Relaxed structures: ZnSe0.5Te0.5/Zn0.5Cd0.5Se on InP(001)

Each layer is strained to the substrate's lattice, and an alloy is one quasirandom cell.

A superlattice of the two layers (Cd12Se38Te10Zn36), relaxed in r2SCAN:
96
Lattice="8.3226 0 0 0 8.3226 0 0 0 35.1113" pbc="T T T"
Zn 4.228 4.137 0.746
Zn 8.247 4.123 0.745
Zn 4.138 0.021 0.837
Zn 8.32 0.037 0.832
Se 2.058 0.041 2.214
Se 6.242 0.013 2.173
Te 2.068 4.131 2.235
Se 6.245 4.139 2.175
Zn 6.315 6.246 3.509
Zn 6.245 2.063 3.572
Zn 1.994 6.355 3.621
Zn 2.07 1.982 3.727
Se 4.201 2.028 5.01
Se 8.272 2.055 5.012
Te 4.191 6.263 5.047
Se 8.279 6.286 5.005
Zn 8.302 4.174 6.326
Zn 8.228 0.015 6.429
Zn 4.168 4.028 6.43
Zn 4.264 0.096 6.54
Te 2.043 4.111 7.948
Te 2.052 0.025 7.963
Se 6.279 0.051 7.954
Te 6.268 4.142 7.964
Zn 6.249 6.368 9.372
Zn 6.334 1.992 9.484
Zn 2.097 6.222 9.48
Zn 1.967 2.068 9.596
Se 8.276 2.045 11.011
Te 4.19 2.066 11.019
Te 4.207 6.272 11.019
Te 8.294 6.269 10.993
Zn 8.219 4.064 12.422
Zn 8.309 0.089 12.521
Zn 4.162 0.012 12.634
Zn 4.298 4.167 12.573
Se 2.038 0.033 13.929
Se 6.28 0.03 13.946
Te 2.038 4.142 13.933
Se 6.315 4.133 13.99
Zn 1.948 6.348 15.347
Zn 6.374 6.271 15.293
Zn 2.06 1.987 15.427
Zn 6.271 2.052 15.384
Se 4.171 2.054 16.698
Te 4.176 6.255 16.723
Se 0.004 1.97 16.8
Se 8.311 6.365 16.83
Zn 0.017 0.03 18.321
Cd 0.027 4.151 18.304
Cd 4.136 4.059 18.411
Cd 4.165 0.088 18.459
Se 6.404 0.113 19.837
Se 1.94 0.008 19.89
Se 6.274 4.048 19.939
Se 2.051 4.155 20.018
Zn 2.033 2.046 21.31
Zn 6.322 2.049 21.339
Zn 2.042 6.278 21.302
Cd 6.292 6.274 21.352
Se 4.166 1.959 22.59
Se 4.037 6.35 22.726
Se 0.023 2.081 22.756
Se 0.139 6.238 22.86
Zn 0.042 0.031 24.143
Zn 4.125 0.039 24.125
Cd 4.118 4.108 24.14
Zn 0.042 4.127 24.159
Se 6.243 0.001 25.416
Se 2.085 0.12 25.545
Se 6.357 4.163 25.551
Se 1.963 4.051 25.681
Zn 2.047 2.042 27.086
Cd 6.302 2.033 27.108
Cd 2.037 6.293 27.089
Cd 6.3 6.294 27.105
Se 4.048 2.076 28.493
Se 0.139 1.945 28.646
Se 4.162 6.235 28.635
Se 0.013 6.359 28.791
Zn 0.062 0.036 30.213
Cd 4.09 0.042 30.173
Cd 0.048 4.105 30.177
Cd 4.092 4.107 30.176
Se 6.334 0.143 31.573
Se 6.229 4.041 31.708
Se 1.982 -0.001 31.775
Se 2.074 4.162 31.875
Zn 6.238 2.045 33.115
Cd 6.248 6.3 33.069
Zn 2.062 2.057 33.169
Zn 2.054 6.265 33.189
Se 4.173 2.042 34.5
Se 8.29 2.055 34.507
Se 0.062 6.265 34.618
Se 4.081 6.275 34.589
